Relaxed surfaces of Ho2Te4O11 (C2/c)

Miller indices refer to the conventional cell with roughly a = 12.4 Å, b = 5.1 Å, c = 16.1 Å, beta = 106.1°. A slab's termination, or an adsorbate's site, needn't be the most stable one. Unless it was free, the lattice is the bulk crystal's, which may come from another functional.

A (001) slab with H added as an adsorbate (1 H, 8 Ho, 44 O and 16 Te atoms, net moment 1 μB), relaxed in r2SCAN with the first 21 atoms held:
69
Lattice="5.1054 0 0 0 12.347 0 0 0 30.8289" pbc="T T F"
O 2.157 8.881 6.895
Te 1.325 10.51 7.148
Te 3.559 4.897 7.383
O 0.257 5.075 7.666
O 2.791 11.465 7.731
O 2.915 6.5 8.203
Te 4.077 8.223 8.228
O 0.219 0.357 8.344
Te 1.383 1.794 8.359
O 0.372 10.017 8.791
O 2.923 3.968 8.873
O 0.184 7.369 9.441
O 2.731 1.244 9.542
O 3.123 9.137 9.543
O 0.491 2.964 9.55
Ho 3.854 11.534 9.676
Ho 1.179 5.311 9.769
Ho 1.269 8.87 10.798
Ho 3.804 2.696 10.884
O 4.516 5.037 11.017
O 1.998 11.242 10.951
O 2.328 6.802 11.02
O 4.87 0.649 11.124
O 4.699 10.296 11.733
O 2.087 4.129 11.762
Te 3.631 6.168 12.219
O 4.799 7.662 12.211
Te 1.118 12.294 12.224
O 2.217 1.511 12.278
O 2.276 9.059 12.82
O 4.781 2.908 12.903
Te 3.979 9.553 13.33
Te 1.4 3.365 13.368
O 3.305 11.261 14.141
O 0.732 5.088 14.175
Te 3.957 0.642 14.979
Te 1.424 6.81 14.964
O 2.24 1.089 15.479
O 4.817 7.279 15.453
O 4.744 2.516 16.105
Te 3.622 4.069 16.056
O 2.236 8.653 16.054
Te 1.111 10.197 16.087
O 2.143 6.044 16.561
O 4.673 12.227 16.569
O 4.895 9.524 17.243
O 2.344 3.374 17.254
O 4.57 5.094 17.306
O 2.021 11.275 17.306
Ho 1.241 1.268 17.506
Ho 3.829 7.46 17.471
H 4.48 3.009 18.233
Ho 3.828 11.007 18.618
Ho 1.267 4.845 18.662
O 3.027 1.004 18.823
O 0.512 7.223 18.806
O 2.748 8.942 18.795
O 0.084 2.802 18.855
O 0.401 0.042 19.392
O 2.965 6.212 19.422
Te 1.429 8.363 19.992
O 0.273 9.838 20.045
O 2.695 3.605 20.057
Te 3.539 1.978 20.348
O 2.793 11.072 20.606
O 0.298 5.099 20.698
Te 1.175 11.859 21.025
Te 3.727 5.752 21.102
O 1.967 1.257 21.365

A (001) slab with H added as an adsorbate (1 H, 8 Ho, 44 O and 16 Te atoms, net moment 1 μB), relaxed in r2SCAN with the first 21 atoms held:
69
Lattice="5.1054 0 0 0 12.347 0 0 0 30.8289" pbc="T T F"
O 2.157 8.881 6.895
Te 1.325 10.51 7.148
Te 3.559 4.897 7.383
O 0.257 5.075 7.666
O 2.791 11.465 7.731
O 2.915 6.5 8.203
Te 4.077 8.223 8.228
O 0.219 0.357 8.344
Te 1.383 1.794 8.359
O 0.372 10.017 8.791
O 2.923 3.968 8.873
O 0.184 7.369 9.441
O 2.731 1.244 9.542
O 3.123 9.137 9.543
O 0.491 2.964 9.55
Ho 3.854 11.534 9.676
Ho 1.179 5.311 9.769
Ho 1.269 8.87 10.798
Ho 3.804 2.696 10.884
O 4.516 5.037 11.017
O 1.998 11.242 10.951
O 2.331 6.8 11.013
O 4.869 0.646 11.124
O 4.702 10.294 11.732
O 2.09 4.128 11.766
Te 3.631 6.17 12.218
O 4.808 7.655 12.211
Te 1.116 12.291 12.225
O 2.211 1.516 12.28
O 2.279 9.045 12.816
O 4.785 2.903 12.9
Te 3.978 9.552 13.329
Te 1.403 3.355 13.367
O 3.295 11.249 14.132
O 0.713 5.089 14.177
Te 3.973 0.626 14.977
Te 1.404 6.793 14.956
O 2.259 1.078 15.471
O 4.801 7.298 15.45
O 4.761 2.474 16.078
Te 3.632 4.011 16.087
O 2.237 8.656 16.092
Te 1.098 10.187 16.117
O 2.102 6.044 16.558
O 4.7 12.191 16.56
O 2.288 3.348 17.215
O 4.501 5.116 17.327
O 4.9 9.524 17.312
O 2.036 11.264 17.312
Ho 3.798 7.46 17.427
Ho 1.25 1.283 17.512
Ho 1.202 4.77 18.606
Ho 3.82 11.066 18.619
O 3.138 1.037 18.743
O 0.194 2.773 18.836
O 0.456 7.128 18.788
O 2.664 8.92 18.86
O 0.482 0 19.421
O 2.798 6.297 19.53
O 2.934 3.771 19.91
Te 1.488 8.072 20.009
Te 3.938 2.139 20.054
O 0.136 9.634 20.106
O 2.86 11.109 20.633
O 0.274 5.057 20.682
H 4.62 9.461 20.828
Te 3.649 5.528 21.132
Te 1.351 12.098 21.107
O 2.1 1.425 21.311

A (001) slab with H added as an adsorbate (1 H, 8 Ho, 44 O and 16 Te atoms, net moment 1 μB), relaxed in r2SCAN with the first 21 atoms held:
69
Lattice="5.1054 0 0 0 12.347 0 0 0 30.8289" pbc="T T F"
O 2.157 8.881 6.895
Te 1.325 10.51 7.148
Te 3.559 4.897 7.383
O 0.257 5.075 7.666
O 2.791 11.465 7.731
O 2.915 6.5 8.203
Te 4.077 8.223 8.228
O 0.219 0.357 8.344
Te 1.383 1.794 8.359
O 0.372 10.017 8.791
O 2.923 3.968 8.873
O 0.184 7.369 9.441
O 2.731 1.244 9.542
O 3.123 9.137 9.543
O 0.491 2.964 9.55
Ho 3.854 11.534 9.676
Ho 1.179 5.311 9.769
Ho 1.269 8.87 10.798
Ho 3.804 2.696 10.884
O 4.516 5.037 11.017
O 1.998 11.242 10.951
O 2.327 6.796 11.014
O 4.867 0.643 11.127
O 4.707 10.285 11.74
O 2.093 4.132 11.783
Te 3.623 6.161 12.22
O 4.799 7.652 12.209
Te 1.117 12.29 12.225
O 2.213 1.513 12.274
O 2.286 9.033 12.815
O 4.794 2.902 12.899
Te 3.989 9.523 13.329
Te 1.41 3.344 13.384
O 3.306 11.233 14.132
O 0.721 5.063 14.227
Te 3.979 0.602 14.948
Te 1.397 6.784 15.005
O 2.269 1.068 15.434
O 4.796 7.288 15.492
O 4.839 2.509 16.026
Te 3.723 4.037 16.075
O 2.249 8.66 16.054
Te 1.112 10.195 16.1
O 4.694 12.204 16.549
O 2.079 6.071 16.637
O 2.369 3.31 17.163
O 4.916 9.527 17.287
O 2.021 11.296 17.298
O 4.559 5.133 17.354
Ho 1.278 1.272 17.484
Ho 3.761 7.487 17.494
Ho 1.318 4.69 18.547
Ho 3.846 11.059 18.608
O 2.663 9.028 18.703
O 3.12 0.992 18.755
O 0.189 2.772 18.79
O 0.413 7.445 19.067
O 0.422 0.113 19.438
O 2.834 6.255 19.436
H 0.328 6.689 19.708
O 2.854 3.651 19.904
Te 3.956 2.114 20.028
O 0.06 9.912 20.12
Te 1.531 8.793 20.158
O 0.225 5.295 20.519
O 2.529 10.81 20.565
Te 3.564 5.617 21.063
Te 1.184 12.039 21.131
O 2.264 1.158 21.391

A (001) slab with H added as an adsorbate (1 H, 8 Ho, 44 O and 16 Te atoms, net moment 1 μB), relaxed in r2SCAN with the first 21 atoms held:
69
Lattice="5.1054 0 0 0 12.347 0 0 0 30.8289" pbc="T T F"
O 2.157 8.881 6.895
Te 1.325 10.51 7.148
Te 3.559 4.897 7.383
O 0.257 5.075 7.666
O 2.791 11.465 7.731
O 2.915 6.5 8.203
Te 4.077 8.223 8.228
O 0.219 0.357 8.344
Te 1.383 1.794 8.359
O 0.372 10.017 8.791
O 2.923 3.968 8.873
O 0.184 7.369 9.441
O 2.731 1.244 9.542
O 3.123 9.137 9.543
O 0.491 2.964 9.55
Ho 3.854 11.534 9.676
Ho 1.179 5.311 9.769
Ho 1.269 8.87 10.798
Ho 3.804 2.696 10.884
O 4.516 5.037 11.017
O 1.998 11.242 10.951
O 2.328 6.801 11.017
O 4.871 0.648 11.123
O 4.699 10.295 11.734
O 2.089 4.13 11.765
Te 3.629 6.166 12.219
O 4.799 7.659 12.211
Te 1.118 12.294 12.224
O 2.219 1.512 12.28
O 2.277 9.051 12.818
O 4.787 2.905 12.9
Te 3.979 9.548 13.328
Te 1.402 3.364 13.371
O 3.299 11.25 14.142
O 0.724 5.09 14.175
Te 3.959 0.635 14.966
Te 1.399 6.808 14.965
O 4.789 7.286 15.444
O 2.24 1.082 15.456
O 4.758 2.49 16.072
Te 3.646 4.038 16.089
O 2.21 8.677 16.076
Te 1.085 10.216 16.095
O 2.097 6.065 16.574
O 4.662 12.222 16.567
O 2.293 3.364 17.206
O 4.861 9.545 17.244
O 4.529 5.122 17.334
O 1.979 11.293 17.336
Ho 3.797 7.473 17.449
Ho 1.248 1.299 17.481
Ho 1.25 4.831 18.609
Ho 3.787 11.039 18.602
O 3.058 1.051 18.779
O 0.187 2.783 18.827
O 0.469 7.241 18.804
O 2.742 8.962 18.817
O 2.881 6.29 19.44
O 0.359 0.061 19.472
O 2.86 3.724 19.93
Te 3.947 2.179 20
Te 1.438 8.316 19.985
O 0.301 9.855 20.029
O 0.266 5.029 20.65
O 2.776 11.13 20.631
Te 3.686 5.674 21.063
Te 1.071 11.68 21.052
O 1.691 1.219 21.499
H 1.757 1.332 22.454

A (001) slab (8 Ho, 44 O and 16 Te atoms), relaxed in r2SCAN with the first 21 atoms held:
68
Lattice="5.1054 0 0 0 12.347 0 0 0 30.8289" pbc="T T F"
O 2.157 8.881 6.895
Te 1.325 10.51 7.148
Te 3.559 4.897 7.383
O 0.257 5.075 7.666
O 2.791 11.465 7.731
O 2.915 6.5 8.203
Te 4.077 8.223 8.228
O 0.219 0.357 8.344
Te 1.383 1.794 8.359
O 0.372 10.017 8.791
O 2.923 3.968 8.873
O 0.184 7.369 9.441
O 2.731 1.244 9.542
O 3.123 9.137 9.543
O 0.491 2.964 9.55
Ho 3.854 11.534 9.676
Ho 1.179 5.311 9.769
Ho 1.269 8.87 10.798
Ho 3.804 2.696 10.884
O 4.516 5.037 11.017
O 1.998 11.242 10.951
O 2.328 6.802 11.019
O 4.87 0.647 11.123
O 4.702 10.295 11.739
O 2.086 4.128 11.761
Te 3.63 6.167 12.22
O 4.799 7.661 12.213
Te 1.118 12.294 12.223
O 2.217 1.511 12.277
O 2.281 9.061 12.819
O 4.781 2.899 12.901
Te 3.984 9.549 13.334
Te 1.397 3.362 13.366
O 0.715 5.083 14.163
O 3.313 11.263 14.152
Te 1.394 6.808 14.947
Te 3.983 0.629 14.983
O 4.779 7.273 15.415
O 2.277 1.108 15.497
O 2.22 8.667 16.037
O 4.79 2.507 16.105
Te 3.627 4.008 16.093
Te 1.12 10.229 16.093
O 2.083 6.049 16.555
O 4.703 12.222 16.574
O 4.872 9.527 17.194
O 2.321 3.373 17.289
O 4.509 5.135 17.301
Ho 3.8 7.481 17.429
O 2 11.281 17.365
Ho 1.268 1.304 17.52
Ho 1.176 4.866 18.545
Ho 3.856 10.986 18.638
O 3.13 1.039 18.767
O 0.488 7.21 18.762
O 2.729 8.933 18.776
O 0.187 2.808 18.877
O 2.92 6.21 19.446
O 0.378 0.157 19.521
Te 1.38 8.379 19.956
O 0.219 9.817 19.975
Te 4.073 1.956 20.088
O 2.917 3.68 20.105
O 0.257 5.105 20.65
O 2.796 11.068 20.586
Te 3.559 5.28 20.932
Te 1.327 12.019 21.164
O 2.154 1.308 21.409
